Relaxed structures: I4/mcm W2B(001) on Pnma Sr2Sn(001)

3 cells of W2B(001) on 2 of Sr2Sn(001), with [010] along [010]; the film is strained by +0.9% and −3.5% in the plane and +1.2% along its normal. The learned potential PET-MAD placed the film on the substrate, for up to three pairs of terminations. DFT then relaxed up to 6 Å on each side of the interface, with the rest of the substrate held and the rest of the film rigid, and the same atoms of each slab alone.

The interface (30 B, 20 Sn, 40 Sr and 60 W atoms), relaxed in r2SCAN+rVV10:
150
Lattice="5.3505 0 0 0 16.7763 0 0 0 50.4" pbc="T T F"
Sr 4.013 3.938 7.268
Sr 4.013 12.326 7.268
Sn 1.337 2.15 8.009
Sr 1.33 7.216 7.982
Sn 1.337 10.538 8.009
Sr 1.33 15.604 7.982
Sr 4.01 1.193 9.682
Sr 4.01 9.581 9.682
Sn 4.008 6.256 9.899
Sn 4.008 14.644 9.899
Sr 1.336 4.05 10.754
Sr 1.336 12.438 10.754
Sr 1.338 8.209 12.12
Sr 1.338 16.598 12.12
Sn 4.013 2.107 12.867
Sn 4.013 10.495 12.867
Sr 4.013 5.503 13.202
Sr 4.013 13.891 13.202
Sr 1.338 2.885 14.688
Sr 1.338 11.273 14.688
Sn 1.338 6.281 15.022
Sn 1.338 14.669 15.022
Sr 4.013 0.179 15.769
Sr 4.013 8.567 15.769
Sr 4.013 4.373 17.159
Sr 4.013 12.761 17.159
Sn 1.338 2.087 17.906
Sn 1.338 10.475 17.906
Sr 1.338 7.079 18.24
Sr 1.338 15.467 18.24
Sr 4.013 1.309 19.726
Sr 4.013 9.697 19.726
Sn 4.013 6.301 20.061
Sn 4.013 14.689 20.061
Sr 1.338 4.015 20.808
Sr 1.338 12.403 20.808
Sr 1.338 8.209 22.198
Sr 1.338 16.598 22.198
Sn 4.013 2.107 22.945
Sn 4.013 10.495 22.945
Sr 4.013 5.503 23.279
Sr 4.013 13.891 23.279
Sr 1.338 2.885 24.765
Sr 1.338 11.273 24.765
Sn 1.338 6.281 25.1
Sn 1.338 14.669 25.1
Sr 4.013 0.179 25.847
Sr 4.013 8.567 25.847
Sr 3.941 4.38 27.091
Sr 4.069 12.712 27.105
Sn 1.3 1.805 27.731
Sn 1.355 10.342 27.827
Sr 1.441 15.504 28.65
Sr 1.283 7.175 28.727
Sr 3.969 1.267 29.949
Sr 4.021 9.578 29.965
Sr 1.178 3.845 30.174
Sn 3.888 5.938 30.379
Sr 1.415 12.268 30.425
Sn 4.244 14.716 30.619
W 3.431 7.552 32.844
W 2.678 15.756 32.845
W 2.633 4.69 32.862
W 5.28 5.591 32.912
W 0.55 8.499 32.888
W 2.639 10.182 32.95
W 3.469 13.087 32.902
W 0.628 14.071 32.921
W 5.318 16.747 32.857
W 3.302 1.923 32.991
W 0.665 2.638 32.989
W 5.157 11.073 33.034
B 1.635 12.126 33.844
B 1.673 6.567 33.894
B 1.66 0.819 34.02
B 4.334 3.748 34.017
B 4.312 14.915 34.194
B 4.279 9.264 34.262
W 0.759 4.679 35.248
W 3.395 5.551 35.234
W 5.226 1.887 35.293
W 2.553 2.744 35.282
W 5.244 7.428 35.253
W 2.498 8.289 35.284
W 0.761 10.284 35.31
W 3.359 11.152 35.302
W 5.242 13.023 35.267
W 2.514 13.896 35.267
W 0.768 15.867 35.265
W 3.418 16.738 35.255
B 4.298 9.289 36.398
B 4.315 14.884 36.408
B 1.654 0.921 36.515
B 4.327 3.722 36.473
B 1.639 6.483 36.534
B 1.629 12.105 36.571
W 3.418 1.869 37.696
W 0.739 2.76 37.699
W 2.555 4.66 37.683
W 5.213 5.542 37.677
W 3.417 7.472 37.68
W 0.72 8.351 37.673
W 2.552 10.241 37.698
W 5.199 11.127 37.696
W 3.421 13.071 37.682
W 0.724 13.955 37.678
W 2.554 15.848 37.672
W 5.223 16.726 37.669
B 1.639 0.915 38.858
B 4.315 3.711 38.863
B 1.639 6.507 38.858
B 4.315 9.303 38.863
B 1.639 12.099 38.858
B 4.315 14.895 38.863
W 5.226 1.881 40.095
W 2.55 2.744 40.094
W 0.728 4.68 40.097
W 3.402 5.54 40.094
W 5.226 7.473 40.095
W 2.55 8.336 40.094
W 0.728 10.272 40.097
W 3.402 11.132 40.094
W 5.226 13.065 40.095
W 2.55 13.929 40.094
W 0.728 15.864 40.097
W 3.402 16.724 40.094
B 1.64 0.914 41.28
B 4.316 3.708 41.279
B 1.64 6.506 41.28
B 4.316 9.3 41.279
B 1.64 12.098 41.28
B 4.316 14.892 41.279
W 3.404 1.884 42.481
W 0.728 2.743 42.483
W 2.554 4.679 42.481
W 5.229 5.537 42.484
W 3.404 7.476 42.481
W 0.728 8.335 42.483
W 2.554 10.271 42.481
W 5.229 11.129 42.484
W 3.404 13.068 42.481
W 0.728 13.927 42.483
W 2.554 15.863 42.481
W 5.229 16.721 42.484
B 1.641 0.914 43.232
B 4.315 3.71 43.234
B 1.641 6.506 43.232
B 4.315 9.302 43.234
B 1.641 12.098 43.232
B 4.315 14.894 43.234

The strained slab of I4/mcm W2B(001) alone (30 B and 60 W atoms), relaxed in r2SCAN+rVV10:
90
Lattice="5.3505 0 0 0 16.7763 0 0 0 24" pbc="T T F"
W 3.446 1.935 6.858
W 0.646 2.842 6.852
W 2.643 4.603 6.854
W 5.198 5.511 6.857
W 3.446 7.527 6.858
W 0.646 8.434 6.853
W 2.643 10.195 6.854
W 5.197 11.103 6.857
W 3.446 13.119 6.858
W 0.646 14.026 6.852
W 2.643 15.787 6.853
W 5.198 16.695 6.857
B 1.646 0.927 7.776
B 1.646 6.519 7.776
B 1.646 12.111 7.776
B 4.32 3.723 8.08
B 4.32 9.315 8.081
B 4.321 14.907 8.08
W 5.256 1.868 9.184
W 2.532 2.729 9.189
W 0.759 4.717 9.188
W 3.385 5.578 9.184
W 5.256 7.46 9.184
W 2.532 8.321 9.189
W 0.759 10.31 9.188
W 3.385 11.17 9.184
W 5.256 13.052 9.184
W 2.532 13.913 9.189
W 0.759 15.902 9.188
W 3.385 16.762 9.184
B 4.321 3.723 10.345
B 4.321 9.315 10.345
B 4.321 14.907 10.345
B 1.646 0.927 10.468
B 1.646 6.519 10.469
B 1.646 12.111 10.469
W 3.428 1.893 11.603
W 0.732 2.776 11.598
W 2.558 4.67 11.598
W 5.214 5.552 11.603
W 3.428 7.485 11.603
W 0.732 8.368 11.598
W 2.558 10.262 11.598
W 5.214 11.144 11.603
W 3.428 13.077 11.603
W 0.732 13.96 11.598
W 2.558 15.854 11.598
W 5.214 16.737 11.603
B 1.646 0.927 12.774
B 4.322 3.723 12.778
B 1.646 6.519 12.774
B 4.322 9.315 12.778
B 1.646 12.111 12.774
B 4.322 14.907 12.778
W 5.233 1.893 14.01
W 2.556 2.756 14.009
W 0.734 4.692 14.012
W 3.409 5.552 14.009
W 5.233 7.485 14.01
W 2.556 8.349 14.009
W 0.734 10.284 14.012
W 3.409 11.144 14.009
W 5.233 13.077 14.01
W 2.556 13.941 14.009
W 0.734 15.876 14.012
W 3.409 16.736 14.009
B 1.646 0.926 15.196
B 4.322 3.72 15.194
B 1.646 6.518 15.196
B 4.322 9.312 15.194
B 1.646 12.11 15.196
B 4.322 14.904 15.194
W 3.411 1.896 16.396
W 0.734 2.755 16.398
W 2.56 4.691 16.396
W 5.236 5.549 16.399
W 3.411 7.488 16.396
W 0.734 8.347 16.398
W 2.56 10.283 16.396
W 5.236 11.141 16.399
W 3.411 13.08 16.396
W 0.734 13.939 16.398
W 2.56 15.876 16.396
W 5.236 16.733 16.399
B 1.648 0.926 17.147
B 4.322 3.722 17.149
B 1.648 6.519 17.147
B 4.322 9.314 17.149
B 1.648 12.111 17.147
B 4.322 14.906 17.149

The interface (30 B, 20 Sn, 40 Sr and 60 W atoms), relaxed in r2SCAN+rVV10:
150
Lattice="5.3505 0 0 0 16.7763 0 0 0 50.4" pbc="T T F"
Sr 4.013 3.938 7.256
Sr 4.013 12.326 7.256
Sn 1.337 2.15 7.997
Sr 1.33 7.216 7.97
Sn 1.337 10.538 7.997
Sr 1.33 15.604 7.97
Sr 4.01 1.193 9.67
Sr 4.01 9.581 9.67
Sn 4.008 6.256 9.887
Sn 4.008 14.644 9.887
Sr 1.336 4.05 10.743
Sr 1.336 12.438 10.743
Sr 1.338 8.209 12.108
Sr 1.338 16.598 12.108
Sn 4.013 2.107 12.856
Sn 4.013 10.495 12.856
Sr 4.013 5.503 13.19
Sr 4.013 13.891 13.19
Sr 1.338 2.885 14.676
Sr 1.338 11.273 14.676
Sn 1.338 6.281 15.01
Sn 1.338 14.669 15.01
Sr 4.013 0.179 15.757
Sr 4.013 8.567 15.757
Sr 4.013 4.373 17.147
Sr 4.013 12.761 17.147
Sn 1.338 2.087 17.894
Sn 1.338 10.475 17.894
Sr 1.338 7.079 18.229
Sr 1.338 15.467 18.229
Sr 4.013 1.309 19.715
Sr 4.013 9.697 19.715
Sn 4.013 6.301 20.049
Sn 4.013 14.689 20.049
Sr 1.338 4.015 20.796
Sr 1.338 12.403 20.796
Sr 1.338 8.209 22.186
Sr 1.338 16.598 22.186
Sn 4.013 2.107 22.933
Sn 4.013 10.495 22.933
Sr 4.013 5.503 23.268
Sr 4.013 13.891 23.268
Sr 1.338 2.885 24.754
Sr 1.338 11.273 24.754
Sn 1.338 6.281 25.088
Sn 1.338 14.669 25.088
Sr 4.013 0.179 25.835
Sr 4.013 8.567 25.835
Sr 4.086 4.522 26.918
Sr 3.913 12.922 27.059
Sn 1.368 10.201 27.698
Sn 1.255 1.817 27.759
Sr 1.482 7.551 29.389
Sr 1.198 15.784 29.461
Sr 1.441 4.243 29.783
Sr 3.961 1.506 29.934
Sr 4.051 9.778 29.942
Sr 1.21 12.211 30.113
Sn 3.854 14.126 30.37
Sn 4.237 6.195 30.651
B 1.659 9.183 31.966
B 1.724 14.766 32.065
B 1.666 3.507 32.19
W 3.459 4.511 32.835
W 0.711 5.378 32.842
W 2.629 7.345 32.767
W 5.247 8.138 32.799
W 2.71 12.912 32.835
W 5.297 13.809 32.849
W 3.511 15.815 32.793
W 2.653 1.721 32.925
W 5.262 2.53 32.93
W 3.413 10.166 32.942
W 0.643 10.952 32.899
W 0.741 16.595 32.866
B 1.655 9.114 33.932
B 1.742 14.758 33.933
B 1.688 3.578 34.023
B 4.364 0.745 34.149
B 4.333 6.359 34.061
B 4.374 11.984 34.137
W 5.275 4.531 35.23
W 2.589 5.391 35.225
W 0.766 7.337 35.203
W 3.415 8.182 35.206
W 5.282 10.094 35.237
W 2.574 10.966 35.247
W 0.816 12.929 35.242
W 3.446 13.811 35.218
W 5.312 15.684 35.226
W 0.8 1.74 35.261
W 3.452 2.614 35.273
W 2.589 16.555 35.252
B 4.366 0.751 36.412
B 4.358 6.364 36.427
B 4.364 11.956 36.397
B 1.686 3.57 36.503
B 1.688 9.141 36.501
B 1.696 14.739 36.518
W 5.267 2.611 37.647
W 0.782 5.406 37.647
W 5.267 8.203 37.647
W 0.782 10.998 37.647
W 5.267 13.795 37.647
W 0.782 16.59 37.647
W 2.591 1.71 37.65
W 3.463 4.51 37.65
W 2.591 7.303 37.65
W 3.463 10.102 37.65
W 2.591 12.895 37.65
W 3.463 15.694 37.65
B 1.689 3.558 38.781
B 1.689 9.15 38.781
B 1.689 14.742 38.781
B 4.365 0.763 38.856
B 4.365 6.355 38.856
B 4.365 11.947 38.856
W 0.789 1.744 40.062
W 3.438 2.598 40.056
W 5.289 4.518 40.058
W 2.59 5.375 40.058
W 0.789 7.336 40.062
W 3.438 8.19 40.056
W 5.289 10.111 40.058
W 2.59 10.967 40.058
W 0.789 12.928 40.062
W 3.438 13.782 40.056
W 5.289 15.703 40.058
W 2.59 16.559 40.058
B 4.366 0.759 41.189
B 4.366 6.352 41.189
B 4.366 11.944 41.189
B 1.687 3.559 41.311
B 1.687 9.152 41.311
B 1.687 14.744 41.311
W 2.661 1.744 42.434
W 5.28 2.564 42.421
W 3.449 4.553 42.417
W 0.717 5.374 42.44
W 2.661 7.336 42.434
W 5.28 8.156 42.421
W 3.449 10.145 42.417
W 0.717 10.966 42.44
W 2.661 12.928 42.434
W 5.28 13.748 42.421
W 3.449 15.737 42.417
W 0.717 16.559 42.44
B 1.687 3.559 43.2
B 1.687 9.151 43.2
B 1.687 14.743 43.2

The strained slab of I4/mcm W2B(001) alone (30 B and 60 W atoms), relaxed in r2SCAN+rVV10:
90
Lattice="5.3505 0 0 0 16.7763 0 0 0 25.6" pbc="T T F"
B 1.684 3.554 7.253
B 1.685 9.145 7.253
B 1.684 14.738 7.253
W 2.667 1.707 8.013
W 5.259 2.57 8.037
W 3.46 4.537 8.037
W 0.702 5.401 8.013
W 2.667 7.299 8.013
W 5.259 8.162 8.037
W 3.46 10.129 8.037
W 0.703 10.992 8.013
W 2.666 12.891 8.013
W 5.259 13.755 8.037
W 3.46 15.721 8.037
W 0.702 16.585 8.013
B 1.684 3.554 9.135
B 1.685 9.146 9.135
B 1.684 14.738 9.135
B 4.359 0.758 9.267
B 4.36 6.35 9.268
B 4.36 11.942 9.267
W 0.788 1.741 10.386
W 3.433 2.601 10.387
W 5.286 4.506 10.386
W 2.58 5.366 10.387
W 0.789 7.333 10.386
W 3.433 8.193 10.387
W 5.286 10.099 10.386
W 2.581 10.958 10.387
W 0.788 12.925 10.386
W 3.433 13.785 10.387
W 5.286 15.69 10.386
W 2.58 16.55 10.387
B 4.359 0.758 11.568
B 4.359 6.35 11.568
B 4.359 11.942 11.568
B 1.686 3.553 11.663
B 1.686 9.146 11.663
B 1.686 14.738 11.663
W 2.587 1.705 12.801
W 5.263 2.605 12.798
W 3.459 4.504 12.801
W 0.778 5.4 12.798
W 2.587 7.297 12.801
W 5.263 8.197 12.798
W 3.459 10.096 12.801
W 0.778 10.992 12.798
W 2.587 12.889 12.801
W 5.263 13.789 12.798
W 3.459 15.688 12.801
W 0.778 16.584 12.798
B 1.685 3.552 13.931
B 1.685 9.144 13.931
B 1.685 14.736 13.931
B 4.361 0.757 14.007
B 4.361 6.349 14.007
B 4.361 11.941 14.007
W 0.785 1.738 15.213
W 3.435 2.592 15.207
W 5.285 4.513 15.209
W 2.586 5.369 15.209
W 0.785 7.33 15.213
W 3.435 8.184 15.207
W 5.285 10.105 15.209
W 2.586 10.961 15.209
W 0.785 12.922 15.213
W 3.435 13.776 15.207
W 5.285 15.697 15.209
W 2.586 16.553 15.209
B 4.362 0.754 16.34
B 4.362 6.346 16.34
B 4.362 11.938 16.34
B 1.683 3.554 16.462
B 1.683 9.146 16.462
B 1.683 14.738 16.462
W 2.657 1.738 17.585
W 5.276 2.558 17.572
W 3.445 4.547 17.568
W 0.713 5.369 17.591
W 2.657 7.33 17.585
W 5.276 8.15 17.572
W 3.445 10.139 17.568
W 0.713 10.961 17.591
W 2.657 12.922 17.585
W 5.276 13.742 17.572
W 3.445 15.731 17.568
W 0.713 16.553 17.591
B 1.683 3.553 18.351
B 1.683 9.145 18.351
B 1.683 14.737 18.351

The interface (30 B, 20 Sn, 40 Sr and 60 W atoms), relaxed in r2SCAN+rVV10:
150
Lattice="5.3505 0 0 0 16.7763 0 0 0 50.4" pbc="T T F"
Sr 4.013 3.938 7.541
Sr 4.013 12.326 7.541
Sn 1.337 2.15 8.282
Sr 1.33 7.216 8.255
Sn 1.337 10.538 8.282
Sr 1.33 15.604 8.255
Sr 4.01 1.193 9.955
Sr 4.01 9.581 9.955
Sn 4.008 6.256 10.172
Sn 4.008 14.644 10.172
Sr 1.336 4.05 11.027
Sr 1.336 12.438 11.027
Sr 1.338 8.209 12.393
Sr 1.338 16.598 12.393
Sn 4.013 2.107 13.14
Sn 4.013 10.495 13.14
Sr 4.013 5.503 13.475
Sr 4.013 13.891 13.475
Sr 1.338 2.885 14.961
Sr 1.338 11.273 14.961
Sn 1.338 6.281 15.295
Sn 1.338 14.669 15.295
Sr 4.013 0.179 16.042
Sr 4.013 8.567 16.042
Sr 4.013 4.373 17.432
Sr 4.013 12.761 17.432
Sn 1.338 2.087 18.179
Sn 1.338 10.475 18.179
Sr 1.338 7.079 18.514
Sr 1.338 15.467 18.514
Sr 4.013 1.309 20
Sr 4.013 9.697 20
Sn 4.013 6.301 20.334
Sn 4.013 14.689 20.334
Sr 1.338 4.015 21.081
Sr 1.338 12.403 21.081
Sr 1.338 8.209 22.471
Sr 1.338 16.598 22.471
Sn 4.013 2.107 23.218
Sn 4.013 10.495 23.218
Sr 4.013 5.503 23.552
Sr 4.013 13.891 23.552
Sr 1.338 2.885 25.038
Sr 1.338 11.273 25.038
Sn 1.338 6.281 25.373
Sn 1.338 14.669 25.373
Sr 4.013 0.179 26.12
Sr 4.013 8.567 26.12
Sr 4.088 4.305 27.402
Sr 3.953 12.686 27.402
Sn 1.421 1.885 28.069
Sn 1.271 10.275 28.066
Sr 1.429 7.129 28.766
Sr 1.264 15.516 28.776
Sr 4.147 1.155 30.307
Sr 3.904 9.52 30.31
Sr 1.516 3.922 30.528
Sr 1.185 12.297 30.533
Sn 4.277 6.072 30.677
Sn 3.767 14.472 30.706
B 2.67 5.595 32.488
B 0.073 13.979 32.501
B 2.719 0.05 32.562
B 0.027 2.796 32.59
B 0.03 8.438 32.557
B 2.719 11.182 32.586
W 0.971 0.998 33.342
W 4.433 4.619 33.312
W 0.919 6.557 33.298
W 3.599 7.447 33.298
W 1.778 9.383 33.345
W 3.659 13.003 33.317
W 1.832 14.945 33.288
W 4.5 15.842 33.299
W 3.612 1.849 33.423
W 4.485 10.238 33.419
W 1.789 3.785 33.492
W 0.961 12.169 33.493
B 0.019 8.386 34.524
B 0.056 14.026 34.531
B 2.726 16.773 34.537
B 0.017 2.811 34.567
B 2.694 5.634 34.551
B 2.732 11.195 34.582
W 4.462 6.578 35.71
W 1.78 7.441 35.722
W 3.642 14.962 35.706
W 0.963 15.826 35.725
W 4.479 0.97 35.761
W 1.799 1.823 35.759
W 3.616 3.777 35.769
W 0.924 4.647 35.774
W 3.623 9.357 35.759
W 0.948 10.207 35.762
W 4.486 12.168 35.772
W 1.82 13.039 35.77
B 0.037 2.803 36.996
B 2.709 5.619 36.95
B 0.037 8.387 36.998
B 2.714 11.192 36.967
B 0.038 14.006 36.98
B 2.713 16.774 36.968
W 0.94 0.957 38.161
W 3.616 1.857 38.158
W 1.812 3.757 38.161
W 4.481 4.652 38.158
W 0.94 6.549 38.161
W 3.616 7.449 38.158
W 1.812 9.349 38.161
W 4.481 10.245 38.158
W 0.94 12.141 38.161
W 3.616 13.042 38.158
W 1.812 14.941 38.161
W 4.481 15.837 38.158
B 0.038 2.805 39.278
B 0.038 8.397 39.278
B 0.038 13.989 39.278
B 2.714 0.009 39.384
B 2.714 5.601 39.384
B 2.714 11.193 39.384
W 4.499 1.008 40.566
W 1.776 1.857 40.572
W 3.65 3.752 40.575
W 0.927 4.605 40.563
W 4.499 6.6 40.566
W 1.776 7.449 40.572
W 3.65 9.344 40.575
W 0.927 10.197 40.563
W 4.499 12.192 40.566
W 1.776 13.041 40.572
W 3.65 14.936 40.575
W 0.927 15.789 40.563
B 2.712 0.007 41.671
B 2.712 5.6 41.671
B 2.712 11.192 41.671
B 0.035 2.806 41.987
B 0.035 8.398 41.987
B 0.035 13.99 41.987
W 1.045 0.887 42.91
W 3.598 1.762 42.908
W 1.834 3.84 42.902
W 4.375 4.726 42.919
W 1.045 6.48 42.91
W 3.598 7.354 42.908
W 1.834 9.432 42.902
W 4.375 10.318 42.919
W 1.045 12.072 42.91
W 3.598 12.946 42.908
W 1.834 15.024 42.902
W 4.375 15.91 42.919

The strained slab of I4/mcm W2B(001) alone (30 B and 60 W atoms), relaxed in r2SCAN+rVV10:
90
Lattice="5.3505 0 0 0 16.7763 0 0 0 24" pbc="T T F"
B 2.715 0.013 6.828
B 0.04 2.809 6.827
B 2.715 5.605 6.828
B 0.04 8.401 6.827
B 2.715 11.197 6.828
B 0.04 13.994 6.827
W 0.955 0.984 7.599
W 3.628 1.839 7.6
W 1.802 3.78 7.601
W 4.475 4.635 7.598
W 0.955 6.577 7.599
W 3.628 7.431 7.6
W 1.802 9.372 7.601
W 4.474 10.227 7.598
W 0.955 12.169 7.598
W 3.628 13.023 7.6
W 1.802 14.964 7.601
W 4.474 15.819 7.598
B 2.715 0.013 8.807
B 0.04 2.81 8.791
B 2.715 5.605 8.807
B 0.04 8.402 8.791
B 2.715 11.197 8.807
B 0.04 13.994 8.791
W 4.471 0.987 9.984
W 1.794 1.836 9.983
W 3.635 3.783 9.981
W 0.958 4.631 9.985
W 4.471 6.579 9.984
W 1.794 7.428 9.983
W 3.635 9.375 9.981
W 0.958 10.223 9.985
W 4.471 12.171 9.984
W 1.794 13.02 9.983
W 3.635 14.967 9.981
W 0.957 15.815 9.985
B 2.713 0.014 11.204
B 0.041 2.809 11.235
B 2.713 5.606 11.204
B 0.041 8.401 11.235
B 2.713 11.198 11.204
B 0.041 13.993 11.236
W 0.942 0.96 12.395
W 3.618 1.86 12.391
W 1.813 3.76 12.395
W 4.483 4.656 12.392
W 0.942 6.552 12.395
W 3.618 7.453 12.391
W 1.813 9.352 12.395
W 4.483 10.248 12.392
W 0.942 12.144 12.395
W 3.618 13.045 12.391
W 1.813 14.944 12.395
W 4.483 15.84 12.392
B 0.04 2.808 13.511
B 0.04 8.4 13.511
B 0.04 13.992 13.511
B 2.716 0.012 13.617
B 2.716 5.604 13.617
B 2.716 11.197 13.617
W 4.501 1.011 14.8
W 1.777 1.86 14.805
W 3.652 3.755 14.809
W 0.929 4.608 14.796
W 4.501 6.603 14.8
W 1.777 7.452 14.805
W 3.652 9.347 14.809
W 0.929 10.2 14.796
W 4.501 12.195 14.8
W 1.777 13.044 14.805
W 3.652 14.939 14.809
W 0.929 15.792 14.796
B 2.713 0.011 15.905
B 2.713 5.603 15.905
B 2.713 11.195 15.905
B 0.037 2.809 16.221
B 0.037 8.401 16.221
B 0.037 13.993 16.221
W 1.047 0.891 17.143
W 3.599 1.765 17.142
W 1.836 3.843 17.136
W 1.047 6.483 17.143
W 3.599 7.357 17.142
W 1.836 9.435 17.136
W 1.047 12.075 17.143
W 3.599 12.949 17.142
W 1.836 15.027 17.136
W 4.377 4.729 17.152
W 4.377 10.321 17.152
W 4.377 15.913 17.152
